Relaxed structures: P21/m TaSe3(001) on Fm-3m TiN(100)

3 cells of TaSe3(001) on 12 of TiN(100), with [010] along [01-5]; the film is strained by +4.5% and −1.3% in the plane and +0.0% along its normal. The learned potential PET-MAD placed the film on the substrate, for up to three pairs of terminations. DFT then relaxed up to 6 Å on each side of the interface, with the rest of the substrate held and the rest of the film rigid, and the same atoms of each slab alone.

The interface (72 N, 72 Se, 24 Ta and 72 Ti atoms), relaxed in r2SCAN+rVV10:
240
Lattice="5.9858 8.9787 0 -5.9858 8.9787 0 0 0 44.8" pbc="T T F"
N 0.001 2.993 6.526
N -2.992 5.985 6.526
N 0.001 5.985 6.526
N 2.994 5.985 6.526
N -5.984 8.978 6.526
N -2.991 8.978 6.526
N 0.001 8.978 6.526
N 2.994 8.978 6.526
N -2.992 11.971 6.526
N 0.001 11.971 6.526
N 2.994 11.971 6.526
N 0.001 14.964 6.526
Ti -1.496 4.487 6.709
Ti 1.496 4.487 6.709
Ti -4.489 7.48 6.709
Ti -1.496 7.48 6.709
Ti 1.496 7.48 6.709
Ti 4.489 7.48 6.709
Ti -4.489 10.473 6.709
Ti -1.496 10.473 6.709
Ti 1.497 10.473 6.709
Ti 4.489 10.473 6.709
Ti -1.496 13.466 6.709
Ti 1.496 13.466 6.709
Ti -0.002 2.991 8.71
N -1.497 4.488 8.69
N 1.496 4.488 8.69
Ti -2.995 5.984 8.71
Ti -0.002 5.984 8.71
Ti 2.991 5.984 8.71
N -4.49 7.48 8.69
N -1.497 7.481 8.69
N 1.496 7.481 8.69
N 4.489 7.481 8.69
Ti -2.995 8.977 8.71
Ti -0.002 8.977 8.71
Ti 2.991 8.977 8.71
Ti 5.984 8.977 8.71
N -4.49 10.473 8.69
N -1.497 10.473 8.69
N 1.496 10.473 8.69
N 4.489 10.473 8.69
Ti -2.995 11.969 8.71
Ti -0.002 11.969 8.71
Ti 2.991 11.969 8.71
N -1.497 13.466 8.69
N 1.496 13.466 8.69
Ti -0.002 14.962 8.71
N -0.001 2.992 10.819
Ti -1.499 4.489 10.79
Ti 1.494 4.489 10.79
N -2.993 5.984 10.819
N -0.001 5.984 10.819
N 2.992 5.984 10.819
Ti -4.492 7.482 10.79
Ti -1.499 7.482 10.79
Ti 1.494 7.482 10.79
Ti 4.487 7.482 10.79
N -2.993 8.977 10.819
N -0.001 8.977 10.819
N 2.992 8.977 10.819
N 5.985 8.977 10.819
Ti -4.492 10.475 10.79
Ti -1.499 10.475 10.79
Ti 1.494 10.475 10.79
Ti 4.487 10.475 10.79
N -2.993 11.97 10.819
N -0.001 11.97 10.819
N 2.992 11.97 10.819
Ti -1.499 13.468 10.79
Ti 1.494 13.468 10.79
N -0.001 14.963 10.819
Ti -0.004 2.997 12.944
N -1.496 4.491 12.892
N 1.494 4.491 12.898
Ti -2.991 5.984 12.927
Ti 0.001 5.986 12.944
Ti 2.989 5.99 12.945
N -4.493 7.481 12.878
N -1.495 7.482 12.886
N 1.495 7.485 12.896
N 4.486 7.485 12.89
Ti -2.995 8.98 12.92
Ti 0.007 8.977 12.923
Ti 2.995 8.98 12.943
Ti 5.98 8.984 12.938
N -4.492 10.476 12.892
N -1.497 10.476 12.885
N 1.497 10.477 12.891
N 4.49 10.477 12.896
Ti -2.998 11.973 12.927
Ti -0.001 11.971 12.929
Ti 3 11.97 12.931
N -1.5 13.468 12.886
N 1.495 13.468 12.882
Ti -0.01 14.964 12.915
N -0.003 0.007 15.046
Ti -1.496 4.486 15.011
Ti 1.498 4.487 15.024
N -2.992 5.986 15.036
Ti -4.49 7.478 14.987
Ti -1.491 7.503 15.001
Ti 1.498 7.492 15.021
Ti 4.487 7.475 15.008
N -2.999 8.976 15.028
N 0.009 8.985 15.045
Ti -4.477 10.486 15.014
Ti -1.506 10.461 15.004
Ti 1.503 10.483 15.014
Ti 4.484 10.494 15.02
N -0.003 11.97 15.043
Ti -1.514 13.469 15.002
Ti 1.496 13.465 14.992
N -0.008 14.959 15.018
N 0.002 2.997 15.067
N 0.001 5.992 15.064
N 2.985 5.99 15.061
N 2.999 8.985 15.062
N -2.994 11.97 15.05
N 2.994 11.978 15.053
Ti -2.996 5.983 17.032
N -4.524 7.448 17.019
Ti -5.977 8.974 17.037
Ti 0 3.007 17.1
N -1.501 4.504 17.119
Ti -0.029 6.012 17.077
Ti 2.979 5.992 17.068
N -1.505 7.496 17.089
N 1.499 7.499 17.131
N 4.489 7.489 17.131
Ti -2.983 8.946 17.081
Ti 0.021 9.011 17.103
Ti 3.016 9.001 17.075
N -1.475 10.442 17.052
N -4.492 10.485 17.116
N 1.513 10.496 17.099
N 4.503 10.489 17.141
Ti -2.982 11.958 17.102
Ti -0.021 11.979 17.057
Ti 2.974 12.004 17.11
N -1.514 13.47 17.079
N 1.499 13.465 17.062
Ti 0.004 14.945 17.076
N 1.497 4.496 17.153
Se -3.935 8.471 19.565
Se -2.139 11.572 19.679
Se -0.038 14.512 19.655
Se 0.547 9.478 19.929
Se -1.297 6.457 20.007
Se 2.63 12.432 19.954
Se -0.025 3.31 20.166
Se 2.017 6.316 20.201
Se 3.919 9.294 20.16
Ta 0.13 12.037 20.748
Ta -3.766 6.023 20.773
Ta -1.842 9.061 20.817
Ta 0.301 5.271 21.946
Ta 2.289 8.264 21.95
Ta 4.271 11.248 21.922
Se -3.618 7.987 22.445
Se 0.412 13.982 22.441
Se -1.63 11.018 22.468
Se 0.836 2.71 22.636
Se 2.845 5.712 22.626
Se 4.822 8.703 22.642
Se -2.21 4.792 22.692
Se -0.219 7.801 22.7
Se 1.76 10.794 22.673
Se 0.191 5.326 24.74
Se 2.187 8.319 24.74
Se 4.182 11.312 24.74
Se -2.877 7.457 24.845
Se -0.882 10.449 24.845
Se 1.113 13.442 24.845
Se -4.466 11.156 25.138
Se -2.471 14.149 25.138
Se -0.476 17.142 25.138
Ta -2.32 4.877 25.442
Ta -0.325 7.87 25.442
Ta 1.67 10.863 25.442
Ta -0.267 1.184 26.832
Ta 1.728 4.177 26.832
Ta 3.724 7.17 26.832
Se -2.074 6.903 27.158
Se -0.079 9.896 27.158
Se 1.917 12.889 27.158
Se -0.823 3.753 27.431
Se 1.172 6.746 27.431
Se 3.168 9.739 27.431
Se -3.91 10.71 27.919
Se -1.915 13.703 27.919
Se 0.08 16.696 27.919
Se -0.554 1.317 29.618
Se 1.442 4.31 29.618
Se 3.437 7.303 29.618
Se -3.649 8.266 30.105
Se -1.653 11.259 30.105
Se 0.342 14.251 30.105
Se -2.39 5.12 30.378
Se -0.395 8.113 30.378
Se 1.601 11.106 30.378
Ta -4.2 10.847 30.708
Ta -2.205 13.84 30.708
Ta -0.21 16.833 30.708
Ta -2.154 7.151 32.092
Ta -0.158 10.144 32.092
Ta 1.837 13.137 32.092
Se -0.009 0.872 32.407
Se 1.986 3.865 32.407
Se 3.981 6.858 32.407
Se -1.596 4.579 32.678
Se 0.399 7.572 32.678
Se 2.395 10.565 32.678
Se -2.671 9.684 32.797
Se -0.676 12.677 32.797
Se 1.319 15.67 32.797
Se -2.224 7.198 34.828
Se -0.228 10.191 34.828
Se 1.767 13.184 34.828
Se -5.307 9.296 34.984
Se -3.312 12.289 34.984
Se -1.316 15.282 34.984
Se -0.83 4.074 35.175
Se 1.165 7.067 35.175
Se 3.16 10.06 35.175
Ta -2.748 9.726 35.535
Ta -0.753 12.719 35.535
Ta 1.242 15.712 35.535
Ta -0.629 6.12 36.837
Ta 1.366 9.113 36.837
Ta 3.362 12.106 36.837
Se -4.475 8.696 37.257
Se -2.479 11.689 37.257
Se -0.484 14.682 37.257
Se -3.181 5.666 37.508
Se -1.185 8.658 37.508
Se 0.81 11.651 37.508
Se -0.643 3.957 38.262
Se 1.352 6.95 38.262
Se 3.347 9.943 38.262

The strained slab of P21/m TaSe3(001) alone (72 Se and 24 Ta atoms), relaxed in r2SCAN+rVV10:
96
Lattice="5.9858 8.9787 0 -5.9858 8.9787 0 0 0 32" pbc="T T F"
Se -3.749 8.058 6.457
Se -1.754 11.051 6.457
Se 0.241 14.044 6.457
Se -1.234 6.362 7.239
Se 0.761 9.355 7.239
Se 2.756 12.348 7.239
Se -0.005 3.367 7.484
Se 1.99 6.36 7.484
Se 3.985 9.352 7.484
Ta -3.774 5.91 7.897
Ta -1.779 8.903 7.897
Ta 0.216 11.896 7.897
Ta 0.331 5.288 9.219
Ta 2.326 8.281 9.219
Ta 4.322 11.274 9.219
Se -3.576 7.955 9.564
Se -1.581 10.948 9.564
Se 0.414 13.941 9.565
Se 0.878 2.741 9.818
Se 2.873 5.734 9.818
Se 4.869 8.727 9.818
Se -2.195 4.831 9.937
Se -0.2 7.824 9.937
Se 1.796 10.817 9.936
Se 0.21 5.357 11.97
Se 2.205 8.35 11.97
Se 4.201 11.343 11.97
Se -2.859 7.487 12.075
Se -0.863 10.48 12.075
Se 1.132 13.473 12.075
Se -4.448 11.187 12.367
Se -2.452 14.179 12.367
Se -0.457 17.172 12.367
Ta -2.302 4.908 12.672
Ta -0.306 7.901 12.672
Ta 1.689 10.894 12.672
Ta -0.248 1.214 14.062
Ta 1.747 4.207 14.062
Ta 3.743 7.2 14.062
Se -2.055 6.934 14.387
Se -0.06 9.927 14.387
Se 1.936 12.92 14.387
Se -0.804 3.784 14.661
Se 1.191 6.777 14.661
Se 3.186 9.77 14.661
Se -3.892 10.741 15.149
Se -1.896 13.734 15.149
Se 0.099 16.727 15.149
Se -0.535 1.348 16.847
Se 1.46 4.34 16.847
Se 3.456 7.333 16.847
Se -3.63 8.297 17.335
Se -1.634 11.289 17.335
Se 0.361 14.282 17.335
Se -2.371 5.151 17.608
Se -0.376 8.144 17.608
Se 1.619 11.137 17.608
Ta -4.181 10.878 17.937
Ta -2.186 13.871 17.937
Ta -0.191 16.864 17.937
Ta -2.135 7.182 19.321
Ta -0.14 10.175 19.321
Ta 1.856 13.168 19.321
Se 0.01 0.903 19.636
Se 2.005 3.896 19.636
Se 4 6.889 19.636
Se -1.577 4.61 19.908
Se 0.418 7.603 19.908
Se 2.413 10.596 19.908
Se -2.652 9.715 20.027
Se -0.657 12.708 20.027
Se 1.338 15.701 20.027
Se -2.205 7.229 22.057
Se -0.21 10.222 22.057
Se 1.786 13.214 22.057
Se -5.288 9.327 22.214
Se -3.293 12.32 22.214
Se -1.298 15.313 22.214
Se -0.811 4.105 22.404
Se 1.184 7.098 22.404
Se 3.179 10.091 22.404
Ta -2.729 9.757 22.765
Ta -0.734 12.75 22.765
Ta 1.261 15.743 22.765
Ta -0.61 6.151 24.067
Ta 1.385 9.144 24.067
Ta 3.38 12.137 24.067
Se -4.456 8.727 24.486
Se -2.461 11.72 24.486
Se -0.465 14.713 24.486
Se -3.162 5.696 24.738
Se -1.167 8.689 24.738
Se 0.829 11.682 24.738
Se -0.624 3.988 25.492
Se 1.371 6.981 25.492
Se 3.366 9.974 25.492
